Relaxed structures: Ta8AlGaGe2

Biaxial strain was applied to Ta8AlGaGe2 in the (001) plane. Positive strain is tensile. The atoms and the rest of the lattice relaxed, so that the only stress is the imposed one.

Ta8AlGaGe2 (P422), relaxed in r2SCAN+SOC:
{"group": "P422", "cell": {"a": 6.272, "c": 5.119}, "sites": [["Al", "1d", 0.5, 0.5, 0.5], ["Ga", "1a", 0, 0, 0], ["Ge", "1b", 0, 0, 0.5], ["Ge", "1c", 0.5, 0.5, 0], ["Ta", "8p", 0.1576, 0.3407, 0.7497]]}

Ta8AlGaGe2 (P422), relaxed in HISS+SOC:
{"group": "P422", "cell": {"a": 6.263, "c": 5.09}, "sites": [["Al", "1d", 0.5, 0.5, 0.5], ["Ga", "1a", 0, 0, 0], ["Ge", "1b", 0, 0, 0.5], ["Ge", "1c", 0.5, 0.5, 0], ["Ta", "8p", 0.1583, 0.3404, 0.7497]]}

Ta8AlGaGe2 (P422), -2.4% biaxial strain in the (001) plane, relaxed in r2SCAN:
{"group": "P422", "cell": {"a": 6.12, "c": 5.245}, "sites": [["Al", "1d", 0.5, 0.5, 0.5], ["Ga", "1a", 0, 0, 0], ["Ge", "1b", 0, 0, 0.5], ["Ge", "1c", 0.5, 0.5, 0], ["Ta", "8p", 0.157, 0.3405, 0.7498]]}

Ta8AlGaGe2 (P422), -2.4% biaxial strain in the (001) plane, relaxed in PBEsol:
{"group": "P422", "cell": {"a": 6.084, "c": 5.232}, "sites": [["Al", "1d", 0.5, 0.5, 0.5], ["Ga", "1a", 0, 0, 0], ["Ge", "1b", 0, 0, 0.5], ["Ge", "1c", 0.5, 0.5, 0], ["Ta", "8p", 0.157, 0.341, 0.7499]]}

Ta8AlGaGe2 (P422), -2.4% biaxial strain in the (001) plane, relaxed in r2SCAN+SOC:
{"group": "P422", "cell": {"a": 6.121, "c": 5.234}, "sites": [["Al", "1d", 0.5, 0.5, 0.5], ["Ga", "1a", 0, 0, 0], ["Ge", "1b", 0, 0, 0.5], ["Ge", "1c", 0.5, 0.5, 0], ["Ta", "8p", 0.1573, 0.3408, 0.7498]]}

Ta8AlGaGe2 (P422), -2.4% biaxial strain in the (001) plane, relaxed in HSE06:
{"group": "P422", "cell": {"a": 6.123, "c": 5.237}, "sites": [["Al", "1d", 0.5, 0.5, 0.5], ["Ga", "1a", 0, 0, 0], ["Ge", "1b", 0, 0, 0.5], ["Ge", "1c", 0.5, 0.5, 0], ["Ta", "8p", 0.1572, 0.3397, 0.7498]]}

Ta8AlGaGe2 (P422), -2.4% biaxial strain in the (001) plane, relaxed in HISS+SOC:
{"group": "P422", "cell": {"a": 6.113, "c": 5.187}, "sites": [["Al", "1d", 0.5, 0.5, 0.5], ["Ga", "1a", 0, 0, 0], ["Ge", "1b", 0, 0, 0.5], ["Ge", "1c", 0.5, 0.5, 0], ["Ta", "8p", 0.1581, 0.3403, 0.7497]]}

Ta8AlGaGe2 (P422), -1.2% biaxial strain in the (001) plane, relaxed in r2SCAN:
{"group": "P422", "cell": {"a": 6.195, "c": 5.179}, "sites": [["Al", "1d", 0.5, 0.5, 0.5], ["Ga", "1a", 0, 0, 0], ["Ge", "1b", 0, 0, 0.5], ["Ge", "1c", 0.5, 0.5, 0], ["Ta", "8p", 0.1573, 0.3402, 0.7498]]}

Ta8AlGaGe2 (P422), -1.2% biaxial strain in the (001) plane, relaxed in PBEsol:
{"group": "P422", "cell": {"a": 6.159, "c": 5.167}, "sites": [["Al", "1d", 0.5, 0.5, 0.5], ["Ga", "1a", 0, 0, 0], ["Ge", "1b", 0, 0, 0.5], ["Ge", "1c", 0.5, 0.5, 0], ["Ta", "8p", 0.1571, 0.3407, 0.7498]]}

Ta8AlGaGe2 (P422), -1.2% biaxial strain in the (001) plane, relaxed in r2SCAN+SOC:
{"group": "P422", "cell": {"a": 6.196, "c": 5.171}, "sites": [["Al", "1d", 0.5, 0.5, 0.5], ["Ga", "1a", 0, 0, 0], ["Ge", "1b", 0, 0, 0.5], ["Ge", "1c", 0.5, 0.5, 0], ["Ta", "8p", 0.1574, 0.3408, 0.7498]]}

Ta8AlGaGe2 (P422), -1.2% biaxial strain in the (001) plane, relaxed in HSE06:
{"group": "P422", "cell": {"a": 6.199, "c": 5.164}, "sites": [["Al", "1d", 0.5, 0.5, 0.5], ["Ga", "1a", 0, 0, 0], ["Ge", "1b", 0, 0, 0.5], ["Ge", "1c", 0.5, 0.5, 0], ["Ta", "8p", 0.1578, 0.3399, 0.7496]]}

Ta8AlGaGe2 (P422), -1.2% biaxial strain in the (001) plane, relaxed in HISS+SOC:
{"group": "P422", "cell": {"a": 6.188, "c": 5.131}, "sites": [["Al", "1d", 0.5, 0.5, 0.5], ["Ga", "1a", 0, 0, 0], ["Ge", "1b", 0, 0, 0.5], ["Ge", "1c", 0.5, 0.5, 0], ["Ta", "8p", 0.1582, 0.3404, 0.7497]]}

Ta8AlGaGe2 (P422), +1.2% biaxial strain in the (001) plane, relaxed in r2SCAN:
{"group": "P422", "cell": {"a": 6.346, "c": 5.08}, "sites": [["Al", "1d", 0.5, 0.5, 0.5], ["Ga", "1a", 0, 0, 0], ["Ge", "1b", 0, 0, 0.5], ["Ge", "1c", 0.5, 0.5, 0], ["Ta", "8p", 0.1579, 0.34, 0.7497]]}

Ta8AlGaGe2 (P422), +1.2% biaxial strain in the (001) plane, relaxed in PBEsol:
{"group": "P422", "cell": {"a": 6.308, "c": 5.063}, "sites": [["Al", "1d", 0.5, 0.5, 0.5], ["Ga", "1a", 0, 0, 0], ["Ge", "1b", 0, 0, 0.5], ["Ge", "1c", 0.5, 0.5, 0], ["Ta", "8p", 0.1574, 0.3404, 0.7497]]}

Ta8AlGaGe2 (P422), +1.2% biaxial strain in the (001) plane, relaxed in r2SCAN+SOC:
{"group": "P422", "cell": {"a": 6.347, "c": 5.077}, "sites": [["Al", "1d", 0.5, 0.5, 0.5], ["Ga", "1a", 0, 0, 0], ["Ge", "1b", 0, 0, 0.5], ["Ge", "1c", 0.5, 0.5, 0], ["Ta", "8p", 0.1578, 0.3406, 0.7497]]}

Ta8AlGaGe2 (P422), +1.2% biaxial strain in the (001) plane, relaxed in HSE06:
{"group": "P422", "cell": {"a": 6.349, "c": 5.074}, "sites": [["Al", "1d", 0.5, 0.5, 0.5], ["Ga", "1a", 0, 0, 0], ["Ge", "1b", 0, 0, 0.5], ["Ge", "1c", 0.5, 0.5, 0], ["Ta", "8p", 0.1585, 0.3398, 0.7496]]}

Ta8AlGaGe2 (P422), +1.2% biaxial strain in the (001) plane, relaxed in HISS+SOC:
{"group": "P422", "cell": {"a": 6.338, "c": 5.052}, "sites": [["Al", "1d", 0.5, 0.5, 0.5], ["Ga", "1a", 0, 0, 0], ["Ge", "1b", 0, 0, 0.5], ["Ge", "1c", 0.5, 0.5, 0], ["Ta", "8p", 0.1585, 0.3403, 0.7496]]}

Ta8AlGaGe2 (P422), +2.4% biaxial strain in the (001) plane, relaxed in r2SCAN:
{"group": "P422", "cell": {"a": 6.421, "c": 5.041}, "sites": [["Al", "1d", 0.5, 0.5, 0.5], ["Ga", "1a", 0, 0, 0], ["Ge", "1b", 0, 0, 0.5], ["Ge", "1c", 0.5, 0.5, 0], ["Ta", "8p", 0.1583, 0.3398, 0.7497]]}

Ta8AlGaGe2 (P422), +2.4% biaxial strain in the (001) plane, relaxed in PBEsol:
{"group": "P422", "cell": {"a": 6.383, "c": 5.023}, "sites": [["Al", "1d", 0.5, 0.5, 0.5], ["Ga", "1a", 0, 0, 0], ["Ge", "1b", 0, 0, 0.5], ["Ge", "1c", 0.5, 0.5, 0], ["Ta", "8p", 0.1576, 0.3402, 0.7496]]}

Ta8AlGaGe2 (P422), +2.4% biaxial strain in the (001) plane, relaxed in r2SCAN+SOC:
{"group": "P422", "cell": {"a": 6.422, "c": 5.039}, "sites": [["Al", "1d", 0.5, 0.5, 0.5], ["Ga", "1a", 0, 0, 0], ["Ge", "1b", 0, 0, 0.5], ["Ge", "1c", 0.5, 0.5, 0], ["Ta", "8p", 0.1581, 0.3404, 0.7496]]}

Ta8AlGaGe2 (P422), +2.4% biaxial strain in the (001) plane, relaxed in HSE06:
{"group": "P422", "cell": {"a": 6.424, "c": 5.036}, "sites": [["Al", "1d", 0.5, 0.5, 0.5], ["Ga", "1a", 0, 0, 0], ["Ge", "1b", 0, 0, 0.5], ["Ge", "1c", 0.5, 0.5, 0], ["Ta", "8p", 0.1588, 0.3395, 0.7496]]}

Ta8AlGaGe2 (P422), +2.4% biaxial strain in the (001) plane, relaxed in HISS+SOC:
{"group": "P422", "cell": {"a": 6.413, "c": 5.016}, "sites": [["Al", "1d", 0.5, 0.5, 0.5], ["Ga", "1a", 0, 0, 0], ["Ge", "1b", 0, 0, 0.5], ["Ge", "1c", 0.5, 0.5, 0], ["Ta", "8p", 0.1587, 0.3401, 0.7496]]}

Ta8AlGaGe2 (P422), +2.4% biaxial strain in the (001) plane, other dimensions held, relaxed in r2SCAN:
{"group": "P422", "cell": {"a": 6.421, "c": 5.122}, "sites": [["Al", "1d", 0.5, 0.5, 0.5], ["Ga", "1a", 0, 0, 0], ["Ge", "1b", 0, 0, 0.5], ["Ge", "1c", 0.5, 0.5, 0], ["Ta", "8p", 0.158, 0.3398, 0.7497]]}

Ta8AlGaGe2 (P422), +2.4% biaxial strain in the (001) plane, other dimensions held, relaxed in PBEsol:
{"group": "P422", "cell": {"a": 6.383, "c": 5.108}, "sites": [["Al", "1d", 0.5, 0.5, 0.5], ["Ga", "1a", 0, 0, 0], ["Ge", "1b", 0, 0, 0.5], ["Ge", "1c", 0.5, 0.5, 0], ["Ta", "8p", 0.1574, 0.3401, 0.7497]]}

Ta8AlGaGe2 (P422), +2.4% biaxial strain in the (001) plane, other dimensions held, relaxed in r2SCAN+SOC:
{"group": "P422", "cell": {"a": 6.422, "c": 5.119}, "sites": [["Al", "1d", 0.5, 0.5, 0.5], ["Ga", "1a", 0, 0, 0], ["Ge", "1b", 0, 0, 0.5], ["Ge", "1c", 0.5, 0.5, 0], ["Ta", "8p", 0.1579, 0.3404, 0.7497]]}

Ta8AlGaGe2 (P422), +2.4% biaxial strain in the (001) plane, other dimensions held, relaxed in HSE06:
{"group": "P422", "cell": {"a": 6.424, "c": 5.115}, "sites": [["Al", "1d", 0.5, 0.5, 0.5], ["Ga", "1a", 0, 0, 0], ["Ge", "1b", 0, 0, 0.5], ["Ge", "1c", 0.5, 0.5, 0], ["Ta", "8p", 0.1586, 0.3395, 0.7496]]}

Ta8AlGaGe2 (P422), +2.4% biaxial strain in the (001) plane, other dimensions held, relaxed in HISS+SOC:
{"group": "P422", "cell": {"a": 6.413, "c": 5.09}, "sites": [["Al", "1d", 0.5, 0.5, 0.5], ["Ga", "1a", 0, 0, 0], ["Ge", "1b", 0, 0, 0.5], ["Ge", "1c", 0.5, 0.5, 0], ["Ta", "8p", 0.1585, 0.3402, 0.7497]]}
